Relaxed point defects in In3GaO6 (Ia-3)

Each is one defect in a periodic cell, named by the atoms that it adds and removes. Nearby atoms may have rearranged, and its site needn't be the most stable one. Unless it was free, the lattice is the bulk crystal's, which may come from another functional.

One interstitial Pd atom (Ga8In24O48Pd, charge +2, atomic moments summing to 1.9 μB), loosely relaxed in r2SCAN:
81
Lattice="0 0 -9.9355 0 9.9355 0 9.9355 0 0" pbc="T T T"
In 2.522 7.764 -9.915
O 3.529 1.277 -9.07
O 6.276 3.697 -9.079
O 1.313 6.202 -9.071
O 8.591 8.641 -9.076
Pd 1.131 1.16 -8.794
O 0.869 3.534 -8.664
O 5.841 6.296 -8.664
O 6.196 0.867 -8.629
O 8.928 1.443 -8.554
O 3.705 4.132 -8.63
O 8.652 5.807 -8.621
O 4.146 8.595 -8.645
O 1.353 8.953 -8.543
In 4.939 2.488 -7.814
In 9.912 7.4 -7.782
In 2.126 4.939 -7.453
In 7.066 4.966 -7.457
In 7.767 0.031 -7.421
In 2.989 9.811 -7.321
In 4.995 7.412 -7.081
In 9.802 2.634 -6.936
O 1.275 0.871 -6.413
O 5.819 3.632 -6.258
O 3.682 5.816 -6.308
O 9.054 8.626 -6.269
O 6.244 9.072 -6.288
O 4.13 1.31 -6.238
O 8.603 4.194 -6.226
O 0.861 6.277 -6.245
O 8.598 1.296 -5.778
O 1.311 3.706 -5.806
O 6.292 6.236 -5.827
O 3.705 8.608 -5.758
In 2.49 2.126 -5.003
Ga 4.962 4.962 -4.978
In 2.482 7.069 -4.979
In 7.445 7.802 -4.97
Ga 9.906 9.923 -4.969
In 7.409 2.861 -4.94
Ga 9.928 5.006 -4.936
Ga 5.003 9.927 -4.938
O 6.294 1.275 -4.099
O 3.634 3.682 -4.123
O 8.598 6.251 -4.106
O 1.318 8.652 -4.138
O 3.699 0.862 -3.666
O 0.872 1.312 -3.742
O 9.071 3.652 -3.693
O 4.111 6.296 -3.707
O 5.836 8.599 -3.689
O 6.234 4.114 -3.645
O 1.276 5.841 -3.648
O 8.653 9.071 -3.634
In 4.966 2.481 -2.872
In 9.927 7.428 -2.889
In 2.861 4.997 -2.531
In 7.803 4.97 -2.493
In 2.163 9.91 -2.547
In 7.06 9.928 -2.508
In 0.029 2.515 -2.173
In 4.973 7.445 -2.14
O 8.646 0.858 -1.342
O 5.813 1.319 -1.289
O 4.19 3.708 -1.336
O 1.298 4.152 -1.344
O 6.253 5.834 -1.341
O 9.072 6.306 -1.287
O 0.878 8.576 -1.315
O 3.676 9.055 -1.317
O 1.421 1.362 -1
O 8.627 3.671 -0.885
O 3.656 6.243 -0.87
O 6.306 8.651 -0.869
Ga 9.667 9.63 -0.299
In 2.63 2.994 -0.135
In 7.403 2.158 -0.025
Ga 5.006 5.003 -0.012
Ga 9.923 4.969 -0.032
In 7.431 7.058 -0.012
Ga 4.972 9.906 -0.02

One interstitial Pd atom (Ga8In24O48Pd, charge +4), loosely relaxed in r2SCAN:
81
Lattice="0 0 -9.9355 0 9.9355 0 9.9355 0 0" pbc="T T T"
O 6.274 3.683 -9.069
O 1.306 6.198 -9.065
O 8.594 8.61 -9.071
O 3.291 1.331 -8.941
Pd 1.225 1.223 -8.717
O 5.849 6.297 -8.667
O 4.152 8.609 -8.661
O 6.199 0.877 -8.634
O 9.124 1.3 -8.612
O 1.002 3.286 -8.608
O 3.72 4.151 -8.636
O 8.672 5.771 -8.637
O 1.33 9.122 -8.638
In 4.931 2.511 -7.785
In 9.891 7.383 -7.772
In 7.062 4.962 -7.46
In 7.779 0 -7.423
In 2.155 4.931 -7.43
In 3.052 9.771 -7.283
In 5.008 7.396 -7.079
In 9.772 2.658 -6.889
O 1.332 1.001 -6.653
O 3.692 5.818 -6.307
O 0.871 6.273 -6.259
O 9.074 8.629 -6.255
O 6.25 9.064 -6.297
O 4.15 1.304 -6.22
O 5.821 3.632 -6.249
O 8.59 4.205 -6.218
O 8.612 1.28 -5.788
O 1.306 3.721 -5.789
O 6.296 6.223 -5.83
O 3.723 8.589 -5.735
In 2.511 2.155 -5.01
Ga 4.966 4.966 -4.973
In 2.48 7.062 -4.979
In 7.426 7.783 -4.967
In 7.397 2.861 -4.932
Ga 9.925 5.013 -4.925
Ga 5.016 9.924 -4.928
Ga 9.82 9.89 -4.887
O 1.303 8.673 -4.172
O 6.296 1.273 -4.093
O 3.633 3.691 -4.121
O 8.599 6.249 -4.114
O 3.682 0.871 -3.667
O 0.876 1.308 -3.742
O 9.064 3.645 -3.69
O 4.109 6.298 -3.717
O 5.828 8.598 -3.692
O 6.223 4.109 -3.643
O 1.274 5.849 -3.644
O 8.627 9.054 -3.609
In 4.962 2.479 -2.879
In 9.93 7.429 -2.903
In 2.168 9.891 -2.559
In 2.862 5.009 -2.544
In 7.783 4.975 -2.515
In 7.038 9.93 -2.512
In 0 2.519 -2.162
In 4.973 7.427 -2.157
O 8.61 0.873 -1.35
O 4.207 3.723 -1.352
O 5.771 1.304 -1.269
O 1.279 4.155 -1.33
O 6.249 5.829 -1.342
O 9.052 6.333 -1.314
O 0.871 8.593 -1.331
O 3.684 9.075 -1.311
O 8.63 3.687 -0.866
O 3.645 6.25 -0.875
O 6.331 8.628 -0.887
O 1.303 1.331 -0.818
Ga 9.641 9.644 -0.3
In 2.658 3.053 -0.17
In 7.382 2.17 -0.051
Ga 9.888 5.057 -0.121
Ga 5.053 9.821 -0.051
Ga 5.014 5.016 -0.016
In 7.428 7.04 -0.011
In 2.517 7.778 -0.005

One interstitial Pd atom (Ga8In24O48Pd), loosely relaxed in r2SCAN:
81
Lattice="0 0 -9.9355 0 9.9355 0 9.9355 0 0" pbc="T T T"
In 2.485 2.852 -9.931
O 8.645 8.641 -9.179
O 3.717 1.306 -9.143
O 6.287 3.696 -9.091
O 1.345 6.207 -9.136
O 9.044 1.33 -8.669
O 0.849 3.66 -8.682
O 8.608 5.726 -8.708
O 5.823 6.301 -8.656
O 4.161 8.592 -8.691
O 1.337 9.105 -8.689
O 6.265 0.845 -8.626
O 3.682 4.108 -8.612
In 9.879 7.262 -7.969
In 4.999 2.499 -7.833
In 3.017 0.026 -7.537
In 7.062 4.993 -7.453
In 7.788 9.88 -7.47
In 2.122 4.953 -7.44
In 9.876 2.555 -7.12
In 4.963 7.46 -7.078
O 1.543 1.217 -6.654
Pd 0.459 9.408 -6.574
O 8.691 8.156 -6.483
O 5.801 3.675 -6.261
O 8.619 4.15 -6.294
O 3.657 5.86 -6.3
O 0.846 6.276 -6.282
O 6.206 9.104 -6.26
O 4.21 1.345 -6.249
O 8.573 1.326 -5.79
O 1.284 3.723 -5.805
O 6.236 6.236 -5.814
O 3.638 8.689 -5.834
Ga 4.975 0.028 -4.963
In 2.531 2.17 -5.032
In 7.398 2.889 -4.975
Ga 4.925 4.995 -4.977
Ga 9.915 4.99 -4.972
In 2.426 7.15 -5.001
In 7.367 7.764 -4.921
Ga 9.758 0.172 -4.532
O 6.297 1.302 -4.074
O 3.639 3.714 -4.121
O 8.594 6.253 -4.074
O 1.357 8.656 -3.941
O 3.68 0.906 -3.66
O 0.919 1.414 -3.662
O 9.047 3.642 -3.694
O 1.269 5.827 -3.667
O 4.069 6.323 -3.702
O 5.797 8.633 -3.671
O 6.216 4.135 -3.646
O 8.579 9.023 -3.56
In 4.958 2.511 -2.842
In 0.023 7.416 -2.807
In 7.036 0.018 -2.45
In 2.833 4.984 -2.506
In 7.793 4.968 -2.494
In 2.177 0.025 -2.443
In 0.002 2.533 -2.111
In 4.952 7.447 -2.136
O 8.661 0.885 -1.372
O 5.829 1.354 -1.275
O 4.09 3.661 -1.292
O 1.283 4.116 -1.34
O 6.233 5.83 -1.336
O 9.071 6.275 -1.288
O 0.872 8.621 -1.271
O 3.715 9.084 -1.32
O 1.324 1.305 -0.871
O 8.594 3.685 -0.885
O 3.643 6.253 -0.875
O 6.286 8.653 -0.871
Ga -0.001 0.007 -0.034
Ga 4.999 0.005 -0.024
In 7.456 2.13 -0.003
Ga 9.928 4.932 -0.045
Ga 4.956 4.971 -0.006
In 7.433 7.084 -0.031
In 2.498 7.81 -0.017

One interstitial Pd atom (Ga8In24O48Pd, charge +1, atomic moments summing to 1 μB), loosely relaxed in r2SCAN:
81
Lattice="0 0 -9.9355 0 9.9355 0 9.9355 0 0" pbc="T T T"
In 7.451 2.131 -9.934
O 3.71 1.314 -9.154
O 8.621 8.633 -9.17
O 6.282 3.698 -9.102
O 1.315 6.233 -9.132
O 0.848 3.663 -8.694
O 8.592 5.726 -8.713
O 5.814 6.3 -8.667
O 4.129 8.6 -8.698
O 6.258 0.848 -8.631
O 9.047 1.301 -8.637
O 3.677 4.112 -8.62
O 1.258 9.099 -8.558
In 9.819 7.266 -7.959
In 4.998 2.512 -7.846
In 3.056 0.07 -7.543
In 2.116 4.968 -7.465
In 7.056 4.977 -7.467
In 7.778 9.861 -7.488
In 9.914 2.543 -7.134
In 4.958 7.449 -7.098
O 1.543 1.189 -6.577
O 8.761 8.267 -6.427
O 5.811 3.663 -6.265
O 8.624 4.114 -6.309
O 3.666 5.839 -6.312
O 0.837 6.291 -6.285
O 6.209 9.087 -6.28
Pd 0.828 9.155 -6.263
O 4.232 1.347 -6.25
O 8.606 1.278 -5.82
O 1.29 3.739 -5.816
O 6.242 6.226 -5.832
O 3.657 8.672 -5.824
Ga 4.988 0.021 -4.967
In 2.553 2.199 -5.032
In 7.403 2.887 -4.986
Ga 4.942 4.982 -4.98
Ga 9.913 4.986 -4.979
In 2.488 7.085 -4.988
In 7.357 7.756 -4.94
Ga 9.623 0.303 -4.547
O 6.316 1.298 -4.087
O 3.646 3.724 -4.115
O 8.596 6.255 -4.092
O 1.292 8.693 -4.091
O 3.677 0.906 -3.667
O 0.895 1.42 -3.672
O 9.049 3.635 -3.704
O 6.226 4.129 -3.656
O 1.275 5.857 -3.662
O 4.091 6.311 -3.698
O 5.803 8.631 -3.673
O 8.575 9.05 -3.585
In 4.967 2.517 -2.844
In 0.004 7.429 -2.831
In 2.159 0.041 -2.468
In 2.835 4.989 -2.495
In 7.788 4.968 -2.497
In 7.025 0.015 -2.44
In 9.927 2.538 -2.096
In 4.94 7.454 -2.13
O 8.655 0.878 -1.356
O 5.823 1.357 -1.281
O 4.088 3.664 -1.296
O 1.276 4.119 -1.348
O 6.222 5.831 -1.349
O 9.064 6.287 -1.3
O 0.879 8.632 -1.295
O 3.684 9.087 -1.329
O 1.313 1.296 -0.861
O 8.586 3.688 -0.882
O 3.626 6.264 -0.87
O 6.269 8.656 -0.868
Ga 9.922 4.942 -0.053
Ga 4.988 0.013 -0.039
Ga 9.92 0.011 -0.016
In 2.484 2.86 -0.009
Ga 4.946 4.977 -0.016
In 7.414 7.075 -0.043
In 2.475 7.821 -0.001

One interstitial Pd atom (Ga8In24O48Pd, charge +3, atomic moments summing to 0.9 μB), loosely relaxed in r2SCAN:
81
Lattice="0 0 -9.9355 0 9.9355 0 9.9355 0 0" pbc="T T T"
In 2.511 7.786 -9.93
O 6.274 3.683 -9.072
O 1.305 6.208 -9.06
O 8.566 8.605 -9.062
O 3.3 1.326 -8.944
Pd 1.179 1.238 -8.766
O 5.844 6.297 -8.667
O 6.184 0.875 -8.636
O 9.075 1.319 -8.607
O 0.951 3.348 -8.632
O 3.712 4.148 -8.646
O 8.665 5.774 -8.643
O 4.121 8.625 -8.641
O 1.297 9.105 -8.625
In 4.916 2.503 -7.795
In 9.889 7.384 -7.778
In 7.07 4.958 -7.46
In 7.764 0.005 -7.422
In 2.143 4.927 -7.443
In 2.972 9.798 -7.264
In 4.998 7.409 -7.084
In 9.816 2.602 -6.872
O 1.279 0.849 -6.345
O 5.816 3.635 -6.257
O 3.688 5.816 -6.312
O 0.869 6.273 -6.258
O 9.064 8.617 -6.27
O 6.242 9.066 -6.295
O 4.141 1.307 -6.226
O 8.611 4.181 -6.238
O 8.569 1.281 -5.806
O 1.323 3.712 -5.801
O 6.299 6.231 -5.837
O 3.716 8.594 -5.747
In 2.499 2.131 -4.977
Ga 4.966 4.965 -4.981
In 2.483 7.062 -4.977
In 7.443 7.797 -4.973
Ga 9.91 9.91 -4.957
In 7.401 2.861 -4.945
Ga 9.927 5.009 -4.936
Ga 5.01 9.927 -4.932
O 6.301 1.276 -4.09
O 3.635 3.688 -4.117
O 8.603 6.252 -4.116
O 1.33 8.651 -4.132
O 3.704 0.859 -3.66
O 0.862 1.315 -3.731
O 9.068 3.651 -3.699
O 6.23 4.112 -3.652
O 1.274 5.842 -3.652
O 4.115 6.297 -3.717
O 5.843 8.601 -3.691
O 8.657 9.074 -3.643
In 4.968 2.478 -2.876
In 9.932 7.441 -2.9
In 2.863 5.013 -2.541
In 7.792 4.976 -2.517
In 2.164 9.915 -2.543
In 7.07 9.93 -2.517
In 0.023 2.522 -2.173
In 4.974 7.439 -2.157
O 4.212 3.729 -1.352
O 8.639 0.859 -1.328
O 5.789 1.304 -1.273
O 1.282 4.197 -1.325
O 6.248 5.829 -1.348
O 9.054 6.328 -1.312
O 0.865 8.594 -1.308
O 3.688 9.067 -1.308
O 1.447 1.4 -1.02
O 8.628 3.678 -0.88
O 3.648 6.259 -0.873
O 6.325 8.635 -0.884
Ga 9.648 9.629 -0.261
In 2.65 3.037 -0.184
Ga 9.897 5.031 -0.102
In 7.395 2.162 -0.041
Ga 5.009 5.014 -0.016
In 7.424 7.038 -0.018
Ga 5.027 9.835 -0.042
